Relaxed surfaces of CoFe3As8 (P2/m)

Miller indices refer to the conventional cell with roughly a = 5.2 Å, b = 2.9 Å, c = 11.9 Å, beta = 90.1°. A slab's termination, or an adsorbate's site, needn't be the most stable one. Unless it was free, the lattice is the bulk crystal's, which may come from another functional.

A (110) slab (64 As, 8 Co and 24 Fe atoms, net moment 7.3 μB), relaxed in RPBE:
96
Lattice="12.1487 0 0 -6.0731 12.0369 0 0 0 22.7999" pbc="T T F"
As 3.952 0.85 7.135
As 10.026 0.85 7.135
As 0.93 2.156 7.152
As 7.004 2.156 7.152
As -2.121 6.896 7.18
As 3.953 6.895 7.18
As 0.923 8.166 7.187
As 6.998 8.166 7.187
Co 0.018 0.066 7.677
Co 6.092 0.066 7.677
Fe 3.059 2.915 7.709
Fe 9.133 2.915 7.709
Fe 0.025 6.095 7.683
Fe 6.1 6.095 7.683
Fe -3.011 8.973 7.696
Fe 3.063 8.973 7.696
As 2.175 5.178 7.842
As 8.249 5.179 7.841
As -3.894 11.205 7.812
As 2.18 11.205 7.813
As -0.86 3.835 7.852
As 5.214 3.835 7.852
As -0.852 9.871 7.856
As 5.223 9.871 7.856
As 5.305 0.861 9.684
As 11.38 0.861 9.684
As 2.267 2.165 9.729
As 8.341 2.165 9.729
As -0.758 6.882 9.714
As 5.316 6.883 9.713
As -3.793 8.171 9.714
As 2.282 8.171 9.714
Fe 4.503 3.018 10.12
Fe 10.578 3.018 10.12
Fe 1.46 6.006 10.127
Fe 7.534 6.006 10.127
Fe -1.583 9.055 10.131
Fe 4.491 9.055 10.131
Co -4.634 12.026 10.152
Co 1.441 12.026 10.152
As -2.456 5.185 10.546
As 3.618 5.185 10.546
As -2.451 11.204 10.52
As 3.623 11.204 10.52
As 0.573 3.853 10.555
As 6.648 3.853 10.555
As 0.577 9.845 10.559
As 6.651 9.845 10.559
As 3.706 2.191 12.24
As 9.78 2.191 12.24
As -2.365 8.183 12.245
As 3.709 8.183 12.245
As 0.659 0.832 12.28
As 6.734 0.832 12.28
As 0.664 6.852 12.254
As 6.739 6.852 12.254
Co 2.842 0.011 12.648
Co 8.916 0.011 12.648
Fe -0.208 2.982 12.668
Fe 5.866 2.982 12.668
Fe 2.823 6.031 12.673
Fe 8.897 6.031 12.673
Fe -0.221 9.018 12.68
Fe 5.854 9.018 12.68
As 2.001 3.865 13.086
As 8.075 3.865 13.086
As -1.033 5.154 13.086
As 5.041 5.154 13.086
As -4.059 9.871 13.071
As 2.016 9.871 13.071
As -1.023 11.175 13.116
As 5.052 11.175 13.116
As -0.94 2.166 14.944
As 5.134 2.166 14.944
As -0.931 8.202 14.948
As 5.143 8.202 14.948
As 2.103 0.832 14.987
As 8.177 0.832 14.987
As 2.108 6.858 14.958
As 8.182 6.858 14.958
Fe 1.219 3.063 15.104
Fe 7.294 3.063 15.104
Fe -1.817 5.941 15.117
Fe 4.257 5.941 15.117
Fe 1.224 9.121 15.091
Fe 7.298 9.121 15.091
Co -1.81 11.97 15.123
Co 4.264 11.97 15.123
As 3.359 3.87 15.613
As 9.434 3.87 15.613
As 0.329 5.141 15.62
As 6.404 5.141 15.62
As -2.722 9.88 15.648
As 3.353 9.88 15.648
As 0.331 11.186 15.665
As 6.405 11.186 15.665

A (110) slab with H added as an adsorbate (64 As, 8 Co, 24 Fe and 1 H atoms, net moment 8.3 μB), relaxed in RPBE with the first 48 atoms held:
97
Lattice="12.1487 0 0 -6.0731 12.0369 0 0 0 22.7999" pbc="T T F"
As 3.952 0.85 5.885
As 10.026 0.85 5.885
As 0.93 2.156 5.902
As 7.004 2.156 5.902
As -2.121 6.896 5.93
As 3.953 6.895 5.93
As 0.923 8.166 5.937
As 6.998 8.166 5.937
Co 0.018 0.066 6.427
Co 6.092 0.066 6.427
Fe 0.025 6.095 6.433
Fe 6.1 6.095 6.433
Fe -3.011 8.973 6.446
Fe 3.063 8.973 6.446
Fe 3.059 2.915 6.459
Fe 9.133 2.915 6.459
As -0.86 3.835 6.602
As 5.214 3.835 6.602
As 2.175 5.178 6.592
As 8.249 5.179 6.591
As -0.852 9.871 6.606
As 5.223 9.871 6.606
As -3.894 11.205 6.562
As 2.18 11.205 6.563
As 5.305 0.861 8.434
As 11.38 0.861 8.434
As 2.267 2.165 8.479
As 8.341 2.165 8.479
As -0.758 6.882 8.464
As 5.316 6.883 8.463
As -3.793 8.171 8.464
As 2.282 8.171 8.464
Fe 4.503 3.018 8.87
Fe 10.578 3.018 8.87
Fe 1.46 6.006 8.877
Fe 7.534 6.006 8.877
Fe -1.583 9.055 8.881
Fe 4.491 9.055 8.881
Co -4.634 12.026 8.902
Co 1.441 12.026 8.902
As 0.573 3.853 9.305
As 6.648 3.853 9.305
As -2.456 5.185 9.296
As 3.618 5.185 9.296
As 0.577 9.845 9.309
As 6.651 9.845 9.309
As -2.451 11.204 9.27
As 3.623 11.204 9.27
As 0.663 0.83 11.03
As 6.736 0.828 11.028
As 3.708 2.186 10.989
As 9.783 2.19 10.989
As 6.734 6.848 10.999
As 0.665 6.851 11.004
As -2.366 8.184 11.01
As 3.705 8.182 10.993
Co 8.918 0.01 11.394
Fe -0.204 2.978 11.417
Fe 5.87 2.981 11.413
Fe 2.823 6.027 11.423
Fe 8.894 6.03 11.428
Fe -0.22 9.018 11.438
Fe 5.844 9.017 11.416
Co -3.232 12.035 11.397
As 2.004 3.861 11.836
As 8.077 3.863 11.835
As -1.031 5.148 11.837
As 5.043 5.15 11.837
As -4.088 9.866 11.794
As 2.016 9.873 11.82
As -1.019 11.179 11.87
As 5.051 11.176 11.872
As 8.187 0.829 13.737
As -0.935 2.157 13.693
As 5.141 2.16 13.68
As 8.188 6.82 13.702
As 2.109 6.851 13.711
As -0.916 8.188 13.685
As 5.127 8.203 13.688
As 2.11 0.809 13.751
Fe 1.233 9.121 13.843
Fe 7.287 9.098 13.839
Fe 1.221 3.054 13.855
Fe 7.3 3.058 13.852
Fe -1.806 5.928 13.867
Fe 4.257 5.93 13.863
Co -1.78 11.99 13.88
Co 4.275 11.967 13.877
As 3.361 3.859 14.359
As 9.441 3.859 14.366
As 0.336 5.133 14.382
As 6.397 5.129 14.389
As 3.357 9.881 14.407
As 0.346 11.194 14.432
As 6.407 11.186 14.445
As -2.652 9.861 14.509
H -2.539 9.566 16.02

A (110) slab with H added as an adsorbate (64 As, 8 Co, 24 Fe and 1 H atoms, net moment 6.3 μB), relaxed in RPBE with the first 48 atoms held:
97
Lattice="12.1487 0 0 -6.0731 12.0369 0 0 0 22.7999" pbc="T T F"
As 3.952 0.85 5.885
As 10.026 0.85 5.885
As 0.93 2.156 5.902
As 7.004 2.156 5.902
As -2.121 6.896 5.93
As 3.953 6.895 5.93
As 0.923 8.166 5.937
As 6.998 8.166 5.937
Co 0.018 0.066 6.427
Co 6.092 0.066 6.427
Fe 0.025 6.095 6.433
Fe 6.1 6.095 6.433
Fe -3.011 8.973 6.446
Fe 3.063 8.973 6.446
Fe 3.059 2.915 6.459
Fe 9.133 2.915 6.459
As -0.86 3.835 6.602
As 5.214 3.835 6.602
As 2.175 5.178 6.592
As 8.249 5.179 6.591
As -0.852 9.871 6.606
As 5.223 9.871 6.606
As -3.894 11.205 6.562
As 2.18 11.205 6.563
As 5.305 0.861 8.434
As 11.38 0.861 8.434
As 2.267 2.165 8.479
As 8.341 2.165 8.479
As -0.758 6.882 8.464
As 5.316 6.883 8.463
As -3.793 8.171 8.464
As 2.282 8.171 8.464
Fe 4.503 3.018 8.87
Fe 10.578 3.018 8.87
Fe 1.46 6.006 8.877
Fe 7.534 6.006 8.877
Fe -1.583 9.055 8.881
Fe 4.491 9.055 8.881
Co -4.634 12.026 8.902
Co 1.441 12.026 8.902
As 0.573 3.853 9.305
As 6.648 3.853 9.305
As -2.456 5.185 9.296
As 3.618 5.185 9.296
As 0.577 9.845 9.309
As 6.651 9.845 9.309
As -2.451 11.204 9.27
As 3.623 11.204 9.27
As 0.663 0.828 11.034
As 6.736 0.835 11.029
As 3.707 2.193 10.989
As 9.788 2.192 10.997
As 0.671 6.855 11.002
As 6.739 6.852 11.005
As -2.363 8.186 10.998
As 3.709 8.181 10.995
Co 2.847 0.014 11.394
Co 8.918 0.013 11.398
Fe -0.192 2.984 11.429
Fe 5.871 2.984 11.421
Fe 2.827 6.026 11.421
Fe 8.903 6.029 11.433
Fe -0.219 9.02 11.43
Fe 5.857 9.018 11.43
As 2.003 3.859 11.828
As 8.079 3.863 11.842
As -1.03 5.159 11.828
As 5.044 5.159 11.84
As -4.057 9.875 11.823
As 2.018 9.872 11.82
As -1.02 11.179 11.865
As 5.049 11.174 11.867
As 2.087 0.843 13.715
As 8.169 0.835 13.737
As -0.953 2.172 13.708
As 5.132 2.162 13.686
As 2.105 6.86 13.707
As 8.169 6.862 13.714
As -0.94 8.209 13.706
As 5.134 8.198 13.691
Fe 1.215 9.126 13.841
Fe 7.288 9.126 13.843
Fe 1.18 3.043 13.928
Fe 7.287 3.065 13.854
Fe -1.83 5.948 13.869
Fe 4.254 5.938 13.876
Co -1.822 11.978 13.866
Co 4.259 11.973 13.872
As 3.33 3.886 14.287
As 0.312 5.146 14.321
As 9.421 3.875 14.391
As 6.391 5.137 14.379
As -2.731 9.889 14.396
As 3.347 9.884 14.394
As 0.319 11.193 14.415
As 6.399 11.196 14.412
H 0.933 2.551 15.358

A (110) slab with H added as an adsorbate (64 As, 8 Co, 24 Fe and 1 H atoms, net moment 5.9 μB), relaxed in RPBE with the first 48 atoms held:
97
Lattice="12.1487 0 0 -6.0731 12.0369 0 0 0 22.7999" pbc="T T F"
As 3.952 0.85 5.885
As 10.026 0.85 5.885
As 0.93 2.156 5.902
As 7.004 2.156 5.902
As -2.121 6.896 5.93
As 3.953 6.895 5.93
As 0.923 8.166 5.937
As 6.998 8.166 5.937
Co 0.018 0.066 6.427
Co 6.092 0.066 6.427
Fe 0.025 6.095 6.433
Fe 6.1 6.095 6.433
Fe -3.011 8.973 6.446
Fe 3.063 8.973 6.446
Fe 3.059 2.915 6.459
Fe 9.133 2.915 6.459
As -0.86 3.835 6.602
As 5.214 3.835 6.602
As 2.175 5.178 6.592
As 8.249 5.179 6.591
As -0.852 9.871 6.606
As 5.223 9.871 6.606
As -3.894 11.205 6.562
As 2.18 11.205 6.563
As 5.305 0.861 8.434
As 11.38 0.861 8.434
As 2.267 2.165 8.479
As 8.341 2.165 8.479
As -0.758 6.882 8.464
As 5.316 6.883 8.463
As -3.793 8.171 8.464
As 2.282 8.171 8.464
Fe 4.503 3.018 8.87
Fe 10.578 3.018 8.87
Fe 1.46 6.006 8.877
Fe 7.534 6.006 8.877
Fe -1.583 9.055 8.881
Fe 4.491 9.055 8.881
Co -4.634 12.026 8.902
Co 1.441 12.026 8.902
As 0.573 3.853 9.305
As 6.648 3.853 9.305
As -2.456 5.185 9.296
As 3.618 5.185 9.296
As 0.577 9.845 9.309
As 6.651 9.845 9.309
As -2.451 11.204 9.27
As 3.623 11.204 9.27
As 0.662 0.833 11.028
As 6.733 0.832 11.02
As 3.707 2.191 10.99
As 9.78 2.197 10.994
As 0.668 6.85 11.004
As 6.741 6.855 11.005
As -2.362 8.181 10.997
As 3.709 8.185 10.993
Co 2.849 0.011 11.401
Co 8.922 0.014 11.432
Fe -0.206 2.98 11.417
Fe 5.867 2.981 11.415
Fe 2.828 6.03 11.418
Fe 8.898 6.03 11.421
Fe -0.216 9.015 11.43
Fe 5.855 9.024 11.43
As 2.003 3.863 11.841
As 8.074 3.865 11.844
As -1.034 5.151 11.832
As 5.043 5.155 11.828
As -4.047 9.866 11.834
As 2.014 9.866 11.835
As -1.019 11.175 11.858
As 5.058 11.178 11.863
As 2.095 0.843 13.716
As 8.141 0.841 13.694
As -0.96 2.187 13.688
As 5.123 2.178 13.694
As 2.09 6.868 13.694
As 8.163 6.859 13.706
As -0.939 8.217 13.705
As 5.116 8.214 13.698
Fe 1.207 3.068 13.849
Fe 7.281 3.076 13.853
Fe -1.837 5.948 13.865
Fe 4.234 5.948 13.857
Fe 1.216 9.123 13.852
Fe 7.279 9.115 13.859
Co -1.817 11.98 13.859
Co 4.192 12.016 13.922
As 6.393 11.175 14.331
As 3.341 3.866 14.391
As 9.415 3.861 14.405
As 0.321 5.139 14.35
As 6.385 5.143 14.351
As -2.721 9.896 14.397
As 3.327 9.868 14.422
As 0.322 11.186 14.412
H 10.056 0.374 15.348

A (110) slab with Cl added as an adsorbate (64 As, 1 Cl, 8 Co and 24 Fe atoms, net moment 8.1 μB), relaxed in RPBE with the first 48 atoms held:
97
Lattice="12.1487 0 0 -6.0731 12.0369 0 0 0 22.7999" pbc="T T F"
As 3.952 0.85 5.885
As 10.026 0.85 5.885
As 0.93 2.156 5.902
As 7.004 2.156 5.902
As -2.121 6.896 5.93
As 3.953 6.895 5.93
As 0.923 8.166 5.937
As 6.998 8.166 5.937
Co 0.018 0.066 6.427
Co 6.092 0.066 6.427
Fe 0.025 6.095 6.433
Fe 6.1 6.095 6.433
Fe -3.011 8.973 6.446
Fe 3.063 8.973 6.446
Fe 3.059 2.915 6.459
Fe 9.133 2.915 6.459
As -0.86 3.835 6.602
As 5.214 3.835 6.602
As 2.175 5.178 6.592
As 8.249 5.179 6.591
As -0.852 9.871 6.606
As 5.223 9.871 6.606
As -3.894 11.205 6.562
As 2.18 11.205 6.563
As 5.305 0.861 8.434
As 11.38 0.861 8.434
As 2.267 2.165 8.479
As 8.341 2.165 8.479
As -0.758 6.882 8.464
As 5.316 6.883 8.463
As -3.793 8.171 8.464
As 2.282 8.171 8.464
Fe 4.503 3.018 8.87
Fe 10.578 3.018 8.87
Fe 1.46 6.006 8.877
Fe 7.534 6.006 8.877
Fe -1.583 9.055 8.881
Fe 4.491 9.055 8.881
Co -4.634 12.026 8.902
Co 1.441 12.026 8.902
As 0.573 3.853 9.305
As 6.648 3.853 9.305
As -2.456 5.185 9.296
As 3.618 5.185 9.296
As 0.577 9.845 9.309
As 6.651 9.845 9.309
As -2.451 11.204 9.27
As 3.623 11.204 9.27
As 0.663 0.831 11.028
As 6.737 0.829 11.03
As 3.709 2.19 10.989
As 9.783 2.186 10.99
As 0.66 6.849 11
As 6.738 6.85 11.004
As -2.368 8.182 10.994
As 3.707 8.182 11.006
Co 2.844 0.01 11.393
Fe -0.206 2.982 11.414
Fe 5.87 2.979 11.417
Fe 2.821 6.029 11.426
Fe 8.898 6.028 11.423
Fe -0.227 9.019 11.418
Fe 5.852 9.018 11.44
Co 2.843 12.035 11.402
As 2.003 3.863 11.834
As 8.078 3.862 11.837
As 5.043 5.148 11.837
As -1.032 5.152 11.838
As -4.058 9.873 11.822
As 1.993 9.862 11.804
As -1.024 11.177 11.869
As 5.057 11.179 11.871
As 2.111 0.832 13.739
As 8.182 0.819 13.748
As -0.934 2.166 13.682
As 5.139 2.159 13.693
As 2.113 6.826 13.694
As 8.182 6.854 13.711
As -0.951 8.205 13.692
As 5.166 8.18 13.681
Fe 7.305 9.124 13.842
Fe 1.225 3.061 13.853
Fe 7.296 3.057 13.855
Fe -1.819 5.933 13.864
Fe 4.267 5.93 13.867
Fe 1.207 9.1 13.851
Co -1.802 11.97 13.873
Co 4.29 11.99 13.879
As 3.366 3.863 14.363
As 9.434 3.863 14.361
As 0.324 5.132 14.383
As 6.41 5.134 14.378
As -2.72 9.885 14.407
As 0.327 11.187 14.432
As 6.42 11.196 14.429
As 3.404 9.877 14.466
Cl 3.477 9.518 16.704

A (110) slab with Cl added as an adsorbate (64 As, 1 Cl, 8 Co and 24 Fe atoms, net moment 5.7 μB), relaxed in RPBE with the first 48 atoms held:
97
Lattice="12.1487 0 0 -6.0731 12.0369 0 0 0 22.7999" pbc="T T F"
As 3.952 0.85 5.885
As 10.026 0.85 5.885
As 0.93 2.156 5.902
As 7.004 2.156 5.902
As -2.121 6.896 5.93
As 3.953 6.895 5.93
As 0.923 8.166 5.937
As 6.998 8.166 5.937
Co 0.018 0.066 6.427
Co 6.092 0.066 6.427
Fe 0.025 6.095 6.433
Fe 6.1 6.095 6.433
Fe -3.011 8.973 6.446
Fe 3.063 8.973 6.446
Fe 3.059 2.915 6.459
Fe 9.133 2.915 6.459
As -0.86 3.835 6.602
As 5.214 3.835 6.602
As 2.175 5.178 6.592
As 8.249 5.179 6.591
As -0.852 9.871 6.606
As 5.223 9.871 6.606
As -3.894 11.205 6.562
As 2.18 11.205 6.563
As 5.305 0.861 8.434
As 11.38 0.861 8.434
As 2.267 2.165 8.479
As 8.341 2.165 8.479
As -0.758 6.882 8.464
As 5.316 6.883 8.463
As -3.793 8.171 8.464
As 2.282 8.171 8.464
Fe 4.503 3.018 8.87
Fe 10.578 3.018 8.87
Fe 1.46 6.006 8.877
Fe 7.534 6.006 8.877
Fe -1.583 9.055 8.881
Fe 4.491 9.055 8.881
Co -4.634 12.026 8.902
Co 1.441 12.026 8.902
As 0.573 3.853 9.305
As 6.648 3.853 9.305
As -2.456 5.185 9.296
As 3.618 5.185 9.296
As 0.577 9.845 9.309
As 6.651 9.845 9.309
As -2.451 11.204 9.27
As 3.623 11.204 9.27
As 0.654 0.834 11.031
As 6.733 0.83 11.027
As 3.708 2.186 10.989
As 9.778 2.188 10.98
As 0.667 6.846 11.016
As 6.734 6.851 10.994
As -2.37 8.188 10.995
As 3.71 8.185 10.99
Co 2.838 0.008 11.395
Co 8.916 0.008 11.39
Fe -0.218 2.988 11.437
Fe 5.866 2.98 11.419
Fe 2.837 6.035 11.411
Fe 8.913 6.027 11.444
Fe -0.218 9.012 11.424
Fe 5.855 9.02 11.424
As 2.01 3.865 11.825
As 8.086 3.855 11.836
As 5.041 5.15 11.841
As -4.064 9.87 11.833
As 2.016 9.869 11.822
As -1.04 5.171 11.928
As -1.027 11.173 11.861
As 5.047 11.175 11.857
As 8.099 6.865 13.61
As -0.929 8.245 13.647
As 2.107 0.837 13.747
As 8.174 0.831 13.734
As -0.94 2.151 13.668
As 5.136 2.157 13.704
As 2.117 6.876 13.673
As 5.128 8.199 13.695
Fe 1.231 3.064 13.832
Fe 7.296 3.051 13.829
Fe 1.228 9.125 13.831
Fe 7.284 9.118 13.846
Fe 4.251 5.935 13.87
Co -1.811 11.96 13.873
Co 4.263 11.966 13.868
Fe -1.871 6.009 14.156
As 0.376 5.115 14.311
As 3.357 3.849 14.368
As 9.409 3.781 14.397
As 6.397 5.125 14.37
As -2.734 9.878 14.403
As 3.348 9.883 14.407
As 0.332 11.175 14.398
As 6.402 11.175 14.395
Cl -2.163 6.669 16.262

A (110) slab with Cl added as an adsorbate (64 As, 1 Cl, 8 Co and 24 Fe atoms, net moment 6.2 μB), relaxed in RPBE with the first 48 atoms held:
97
Lattice="12.1487 0 0 -6.0731 12.0369 0 0 0 22.7999" pbc="T T F"
As 3.952 0.85 5.885
As 10.026 0.85 5.885
As 0.93 2.156 5.902
As 7.004 2.156 5.902
As -2.121 6.896 5.93
As 3.953 6.895 5.93
As 0.923 8.166 5.937
As 6.998 8.166 5.937
Co 0.018 0.066 6.427
Co 6.092 0.066 6.427
Fe 0.025 6.095 6.433
Fe 6.1 6.095 6.433
Fe -3.011 8.973 6.446
Fe 3.063 8.973 6.446
Fe 3.059 2.915 6.459
Fe 9.133 2.915 6.459
As -0.86 3.835 6.602
As 5.214 3.835 6.602
As 2.175 5.178 6.592
As 8.249 5.179 6.591
As -0.852 9.871 6.606
As 5.223 9.871 6.606
As -3.894 11.205 6.562
As 2.18 11.205 6.563
As 5.305 0.861 8.434
As 11.38 0.861 8.434
As 2.267 2.165 8.479
As 8.341 2.165 8.479
As -0.758 6.882 8.464
As 5.316 6.883 8.463
As -3.793 8.171 8.464
As 2.282 8.171 8.464
Fe 4.503 3.018 8.87
Fe 10.578 3.018 8.87
Fe 1.46 6.006 8.877
Fe 7.534 6.006 8.877
Fe -1.583 9.055 8.881
Fe 4.491 9.055 8.881
Co -4.634 12.026 8.902
Co 1.441 12.026 8.902
As 0.573 3.853 9.305
As 6.648 3.853 9.305
As -2.456 5.185 9.296
As 3.618 5.185 9.296
As 0.577 9.845 9.309
As 6.651 9.845 9.309
As -2.451 11.204 9.27
As 3.623 11.204 9.27
As 0.655 0.835 11.028
As 6.74 0.831 11.031
As 3.708 2.191 10.992
As 9.786 2.187 10.983
As 6.742 6.85 11.015
As 0.661 6.852 10.998
As -2.368 8.191 10.992
As 3.708 8.179 10.997
Co 2.841 0.011 11.393
Co 8.921 0.008 11.393
Fe -0.209 2.99 11.427
Fe 5.871 2.978 11.421
Fe 2.817 6.024 11.444
Fe 8.903 6.036 11.435
Fe -0.213 9.022 11.412
Fe 5.855 9.014 11.431
As 8.078 3.865 11.816
As 5.041 5.147 11.845
As -1.048 5.178 11.836
As -4.062 9.873 11.82
As 2.018 9.873 11.817
As 2.003 3.849 11.863
As -1.017 11.175 11.858
As 5.053 11.174 11.868
As -0.934 8.195 13.613
As 2.111 0.816 13.716
As -0.932 2.144 13.687
As 5.144 2.15 13.698
As 8.194 6.845 13.748
As 2.137 6.89 13.709
As 5.144 8.193 13.704
As 8.18 0.829 13.769
Fe 7.298 3.051 13.83
Fe 1.22 9.122 13.829
Fe 7.297 9.114 13.844
Fe 1.246 3.018 13.898
Fe -1.795 5.946 13.914
Fe 4.257 5.92 13.88
Co -1.803 11.957 13.864
Co 4.265 11.962 13.877
As 9.432 3.835 14.282
As 0.389 5.121 14.278
As 3.375 3.846 14.408
As 6.419 5.126 14.39
As -2.716 9.863 14.381
As 3.352 9.877 14.394
As 0.333 11.174 14.415
As 6.401 11.182 14.428
Cl -0.916 6.077 16.197
